Relaxed point defects in LiTaO3 (R3c)

Each is one defect in a periodic cell, named by the atoms that it adds and removes. Nearby atoms may have rearranged, and its site needn't be the most stable one. Unless it was free, the lattice is the bulk crystal's, which may come from another functional.

Ge in place of one Ta atom (GeLi16O48Ta15, charge -1), loosely relaxed in r2SCAN:
80
Lattice="-5.1368 -8.8972 0 -10.2736 0 0 -5.1368 -2.9657 -9.2009" pbc="T T T"
Li -15.419 -11.831 -9.172
Li -17.948 -7.429 -9.177
Li -12.864 -7.436 -9.177
Li -5.141 -2.966 -9.058
Ta -18.011 -10.392 -8.46
Ta -12.815 -10.396 -8.461
Ta -15.404 -5.896 -8.462
Ta -10.272 -5.927 -8.472
O -14.482 -10.593 -7.521
O -9.345 -10.647 -7.454
O -17.34 -8.85 -7.52
O -12.197 -8.836 -7.535
O -9.29 -7.263 -7.507
O -14.412 -7.246 -7.513
O -11.925 -6.122 -7.516
O -6.794 -6.148 -7.537
O -14.826 -4.37 -7.46
O -9.608 -4.408 -7.514
O -11.828 -2.807 -7.53
O -6.646 -2.764 -7.46
Li -15.413 -8.902 -6.886
Li -10.285 -8.979 -6.834
Li -12.898 -4.411 -6.837
Li -7.621 -4.426 -6.844
Ta -12.843 -7.413 -6.184
Ta -7.711 -7.414 -6.184
Ta -10.277 -2.968 -6.181
Ge -5.137 -2.967 -6.199
O -10.867 -10.366 -5.238
O -16.061 -10.331 -5.226
O -13.844 -8.749 -5.229
O -8.688 -8.737 -5.21
O -16.33 -7.617 -5.221
O -11.199 -7.634 -5.227
O -13.494 -5.902 -5.212
O -8.338 -5.877 -5.231
O -11.286 -4.29 -5.236
O -6.136 -4.23 -5.242
O -13.815 -3.197 -5.241
O -8.642 -3.153 -5.204
Li -5.151 -5.882 -4.611
Li -7.658 -1.5 -4.618
Li -2.609 -1.518 -4.609
Li -10.274 -5.934 -4.528
Ta -10.29 -8.958 -3.926
Ta -15.41 -8.893 -3.878
Ta -12.889 -4.401 -3.927
Ta -7.644 -4.426 -3.927
O -11.938 -9.115 -2.936
O -6.785 -9.095 -2.917
O -14.753 -7.375 -2.914
O -9.655 -7.388 -2.936
O -6.686 -5.775 -2.933
O -11.847 -5.729 -2.928
O -9.315 -4.669 -2.936
O -4.218 -4.662 -2.904
O -12.2 -2.898 -2.94
O -7.06 -2.914 -2.896
O -9.287 -1.326 -2.907
O -4.137 -1.322 -2.893
Li -12.815 -7.388 -2.262
Li -7.74 -7.402 -2.264
Li -10.269 -3.004 -2.267
Li -5.136 -2.969 -2.271
Ta -10.276 -5.933 -1.615
Ta -5.149 -5.936 -1.582
Ta -7.709 -1.472 -1.583
Ta -2.563 -1.485 -1.582
O -8.338 -8.868 -0.591
O -13.497 -8.848 -0.608
O -6.138 -7.269 -0.62
O -11.299 -7.239 -0.629
O -8.629 -6.171 -0.626
O -13.787 -6.144 -0.591
O -10.887 -4.391 -0.624
O -5.788 -4.404 -0.617
O -8.7 -2.786 -0.591
O -3.567 -2.816 -0.62
O -11.193 -1.686 -0.612
O -6.06 -1.682 -0.612

Ge in place of one Ta atom (GeLi16O48Ta15, charge +1, atomic moments summing to 1.7 μB), loosely relaxed in r2SCAN:
80
Lattice="-5.1368 -8.8972 0 -10.2736 0 0 -5.1368 -2.9657 -9.2009" pbc="T T T"
Li -12.829 -7.417 -9.17
Li -7.705 -7.407 -9.172
Li -10.28 -2.972 -9.16
Li -5.138 -2.967 -9.186
Ta -18.004 -10.386 -8.469
Ta -12.828 -10.395 -8.467
Ta -15.404 -5.906 -8.471
Ta -10.272 -5.927 -8.469
O -14.489 -10.597 -7.514
O -9.373 -10.615 -7.493
O -12.195 -8.861 -7.523
O -17.339 -8.849 -7.512
O -14.412 -7.246 -7.502
O -9.268 -7.241 -7.491
O -11.916 -6.157 -7.504
O -6.777 -6.131 -7.525
O -14.79 -4.364 -7.488
O -9.645 -4.399 -7.501
O -11.858 -2.801 -7.511
O -6.668 -2.803 -7.481
Li -15.413 -8.903 -6.851
Li -10.263 -8.888 -6.897
Li -12.837 -4.467 -6.896
Li -7.725 -4.439 -6.902
Ge -5.134 -2.959 -6.408
Ta -12.864 -7.432 -6.188
Ta -7.676 -7.419 -6.191
Ta -10.283 -2.94 -6.183
O -10.861 -10.479 -5.239
O -16.069 -10.323 -5.22
O -13.849 -8.761 -5.222
O -8.698 -8.712 -5.202
O -11.195 -7.724 -5.232
O -16.316 -7.617 -5.215
O -13.466 -5.904 -5.202
O -8.259 -5.826 -5.241
O -11.36 -4.253 -5.236
O -6.033 -4.183 -5.24
O -8.651 -3.175 -5.201
O -13.901 -3.138 -5.246
Li -7.72 -10.374 -4.587
Li -15.392 -5.919 -4.573
Li -10.271 -5.926 -4.582
Li -7.696 -1.505 -4.592
Ta -15.408 -8.895 -3.869
Ta -10.24 -8.882 -3.858
Ta -12.844 -4.483 -3.854
Ta -7.747 -4.429 -3.853
O -11.91 -9.128 -2.943
O -6.786 -9.107 -2.914
O -14.762 -7.367 -2.909
O -9.625 -7.354 -2.912
O -11.838 -5.779 -2.898
O -6.7 -5.752 -2.933
O -9.372 -4.66 -2.914
O -4.221 -4.647 -2.92
O -12.217 -2.923 -2.938
O -7.05 -2.927 -2.913
O -9.278 -1.326 -2.902
O -4.147 -1.329 -2.905
Li -12.844 -7.432 -2.268
Li -7.693 -7.407 -2.274
Li -10.293 -2.961 -2.278
Li -5.135 -2.967 -2.235
Ta -5.146 -5.924 -1.582
Ta -7.696 -1.48 -1.587
Ta -2.575 -1.486 -1.58
Ta -10.276 -5.936 -1.525
O -8.344 -8.86 -0.597
O -13.478 -8.843 -0.624
O -11.284 -7.258 -0.601
O -6.145 -7.256 -0.623
O -13.779 -6.139 -0.593
O -8.623 -6.149 -0.602
O -10.907 -4.392 -0.604
O -5.778 -4.402 -0.613
O -8.699 -2.791 -0.59
O -3.573 -2.809 -0.614
O -11.198 -1.694 -0.617
O -6.063 -1.692 -0.607

Ge in place of one Ta atom (GeLi16O48Ta15, charge +3), loosely relaxed in r2SCAN:
80
Lattice="-5.1368 -8.8972 0 -10.2736 0 0 -5.1368 -2.9657 -9.2009" pbc="T T T"
Li -17.962 -7.44 -9.126
Li -12.824 -7.365 -9.143
Li -10.273 -2.977 -9.13
Ta -18.005 -10.397 -8.471
Ta -12.852 -10.369 -8.509
Ta -15.382 -5.905 -8.491
Ta -10.249 -5.937 -8.537
O -6.857 -2.959 -7.55
O -14.509 -10.614 -7.525
O -17.35 -8.837 -7.506
O -14.361 -7.24 -7.503
O -11.852 -6.222 -7.47
O -6.716 -6.098 -7.482
O -14.668 -4.372 -7.456
O -11.898 -2.797 -7.464
O -9.4 -10.571 -7.43
O -12.157 -8.957 -7.438
O -9.243 -7.173 -7.429
O -9.715 -4.437 -7.439
Li -12.74 -4.536 -6.988
Li -15.406 -8.896 -6.939
Li -10.215 -8.807 -6.911
Li -7.852 -4.539 -6.943
Ge -5.294 -2.979 -6.788
Ta -12.861 -7.451 -6.182
Ta -7.62 -7.426 -6.18
Ta -10.291 -2.906 -6.174
Li -10.242 -5.934 -5.627
O -8.219 -5.793 -5.261
O -16.082 -10.309 -5.196
O -13.807 -8.793 -5.198
O -8.665 -8.688 -5.169
O -11.157 -7.721 -5.241
O -16.262 -7.59 -5.197
O -13.435 -5.888 -5.185
O -11.389 -4.252 -5.242
O -5.762 -4.03 -5.184
O -8.661 -3.185 -5.179
O -5.623 -1.777 -5.179
Li -15.342 -5.906 -4.515
O -5.009 -2.955 -4.488
Li -7.67 -1.545 -4.521
Li -7.623 -10.224 -4.393
Ta -15.364 -8.889 -3.902
Ta -10.183 -8.74 -3.81
Ta -12.688 -4.645 -3.766
Ta -7.865 -4.461 -3.808
O -12.26 -2.955 -2.988
O -11.851 -9.135 -2.947
O -6.719 -9.136 -2.873
O -6.689 -5.713 -2.949
O -4.159 -4.715 -2.942
O -7.102 -2.919 -2.929
O -4.089 -1.28 -2.933
O -14.767 -7.403 -2.845
O -9.532 -7.34 -2.795
O -11.834 -5.916 -2.771
O -9.414 -4.61 -2.81
O -9.269 -1.285 -2.841
Li -5.13 -2.974 -2.399
Li -7.595 -7.425 -2.29
Li -10.324 -2.899 -2.262
Li -12.859 -7.53 -2.208
Ta -5.136 -5.901 -1.582
Ta -7.651 -1.504 -1.591
Ta -2.598 -1.494 -1.574
Ta -10.253 -5.946 -1.449
Li -15.393 -8.907 -0.948
O -11.17 -1.732 -0.657
O -8.362 -8.875 -0.613
O -13.435 -8.818 -0.647
O -6.17 -7.255 -0.649
O -5.799 -4.395 -0.61
O -3.537 -2.852 -0.6
O -8.657 -2.777 -0.56
O -6.017 -1.677 -0.602
O -11.248 -7.258 -0.506
O -13.803 -6.136 -0.55
O -8.597 -6.091 -0.53
O -10.909 -4.408 -0.539

Ge in place of one Ta atom (GeLi16O48Ta15, atomic moments summing to 0.8 μB), loosely relaxed in r2SCAN:
80
Lattice="-5.1368 -8.8972 0 -10.2736 0 0 -5.1368 -2.9657 -9.2009" pbc="T T T"
Li -17.921 -7.435 -9.175
Li -5.15 -2.976 -9.178
Li -15.41 -11.826 -9.149
Li -12.884 -7.441 -9.144
Ta -18.023 -10.409 -8.473
Ta -12.797 -10.403 -8.467
Ta -15.399 -5.875 -8.466
Ta -10.278 -5.933 -8.513
O -14.483 -10.621 -7.509
O -9.358 -10.608 -7.452
O -12.204 -8.868 -7.5
O -17.337 -8.845 -7.515
O -14.399 -7.237 -7.502
O -6.767 -6.14 -7.517
O -14.817 -4.349 -7.451
O -11.86 -2.796 -7.485
O -9.3 -7.21 -7.408
O -11.891 -6.14 -7.444
O -9.655 -4.444 -7.433
O -6.654 -2.791 -7.436
Li -15.392 -8.904 -6.881
Li -7.707 -4.449 -6.9
Li -10.29 -8.917 -6.84
Li -12.881 -4.437 -6.829
Ge -5.121 -2.901 -6.297
Ta -12.876 -7.437 -6.179
Ta -7.649 -7.446 -6.201
Ta -10.279 -2.926 -6.181
Li -10.246 -5.932 -5.484
O -8.232 -5.813 -5.252
O -10.851 -10.41 -5.178
O -16.079 -10.333 -5.197
O -13.847 -8.775 -5.207
O -8.674 -8.7 -5.18
O -11.192 -7.651 -5.227
O -16.303 -7.623 -5.199
O -13.481 -5.926 -5.177
O -11.324 -4.281 -5.229
O -6.031 -4.198 -5.188
O -13.917 -3.216 -5.165
O -8.648 -3.171 -5.179
Li -5.121 -5.914 -4.587
Li -7.658 -1.509 -4.631
Li -2.608 -1.505 -4.541
Ta -10.272 -8.879 -3.903
Ta -12.819 -4.494 -3.876
Ta -15.406 -8.902 -3.835
Ta -7.798 -4.449 -3.837
Li -5.098 -2.939 -3.374
O -11.912 -9.106 -2.909
O -6.78 -9.124 -2.891
O -14.778 -7.382 -2.871
O -9.618 -7.397 -2.862
O -6.723 -5.749 -2.902
O -4.228 -4.678 -2.912
O -12.22 -2.936 -2.919
O -7.043 -2.923 -2.92
O -9.27 -1.329 -2.878
O -4.125 -1.31 -2.898
O -11.89 -5.775 -2.827
O -9.365 -4.618 -2.841
Li -12.862 -7.438 -2.228
Li -7.692 -7.429 -2.247
Li -10.307 -2.95 -2.211
Ta -10.285 -5.962 -1.559
Ta -5.152 -5.883 -1.578
Ta -7.657 -1.494 -1.588
Ta -2.611 -1.514 -1.571
O -8.34 -8.893 -0.563
O -13.476 -8.848 -0.612
O -11.295 -7.254 -0.572
O -6.154 -7.262 -0.619
O -8.64 -6.174 -0.575
O -13.804 -6.137 -0.564
O -10.877 -4.4 -0.585
O -8.678 -2.776 -0.57
O -11.196 -1.702 -0.615
O -5.826 -4.442 -0.527
O -3.529 -2.838 -0.538
O -6.066 -1.647 -0.536

Ge in place of one Ta atom (GeLi16O48Ta15, charge +2, atomic moments summing to 0.9 μB), loosely relaxed in r2SCAN:
80
Lattice="-5.1368 -8.8972 0 -10.2736 0 0 -5.1368 -2.9657 -9.2009" pbc="T T T"
Li -17.94 -7.42 -9.159
Li -12.9 -7.399 -9.11
Li -10.258 -3.02 -9.131
Ta -17.985 -10.4 -8.472
Ta -12.878 -10.362 -8.509
Ta -10.307 -5.949 -8.537
Ta -15.408 -5.843 -8.464
O -14.535 -10.615 -7.515
O -9.408 -10.451 -7.526
O -12.229 -8.892 -7.497
O -17.341 -8.832 -7.514
O -14.401 -7.185 -7.486
O -11.907 -6.161 -7.458
O -6.774 -6.11 -7.519
O -9.727 -4.424 -7.466
O -14.855 -4.247 -7.5
O -9.295 -7.16 -7.402
O -6.859 -2.88 -7.445
O -11.941 -2.808 -7.415
Li -7.841 -4.52 -7.013
Li -15.404 -8.876 -6.913
Li -10.3 -8.783 -6.86
Li -12.903 -4.475 -6.884
Ge -5.294 -2.69 -6.644
Ta -12.892 -7.437 -6.163
Ta -7.634 -7.427 -6.195
Ta -10.298 -2.934 -6.172
Li -10.25 -5.956 -5.62
O -10.913 -10.332 -5.337
O -8.196 -5.774 -5.259
O -16.106 -10.347 -5.185
O -13.857 -8.786 -5.206
O -8.674 -8.671 -5.179
O -16.289 -7.613 -5.2
O -11.189 -7.644 -5.244
O -11.316 -4.3 -5.188
O -8.64 -3.199 -5.188
O -13.471 -5.926 -5.14
O -4.941 -3.648 -5.056
O -13.848 -3.291 -5.084
Li -7.634 -1.522 -4.627
Li -7.732 -10.302 -4.494
Li -15.312 -6.033 -4.392
Ta -15.417 -8.934 -3.873
Ta -10.261 -8.844 -3.899
Ta -12.697 -4.607 -3.755
Ta -7.945 -4.473 -3.778
O -11.912 -9.141 -2.956
O -6.693 -5.689 -2.97
O -7.081 -2.939 -2.98
O -4.129 -1.358 -2.982
O -6.796 -9.148 -2.905
O -14.822 -7.406 -2.865
O -4.153 -4.733 -2.864
O -12.205 -2.992 -2.887
O -9.611 -7.404 -2.838
O -9.476 -4.607 -2.799
O -9.3 -1.323 -2.85
O -11.882 -5.943 -2.746
Li -5.138 -3.03 -2.679
Li -12.918 -7.537 -2.255
Li -7.674 -7.437 -2.313
Li -10.346 -2.914 -2.146
Ta -5.143 -5.911 -1.552
Ta -7.668 -1.508 -1.613
Ta -2.641 -1.514 -1.591
Ta -10.31 -5.998 -1.48
O -11.218 -1.733 -0.662
Li -15.399 -8.935 -0.576
O -8.378 -8.894 -0.594
O -13.436 -8.834 -0.645
O -6.179 -7.282 -0.629
O -13.79 -6.149 -0.573
O -8.617 -6.138 -0.585
O -5.845 -4.44 -0.558
O -8.696 -2.764 -0.572
O -3.572 -2.845 -0.58
O -6.051 -1.685 -0.61
O -11.236 -7.312 -0.479
O -10.888 -4.436 -0.534
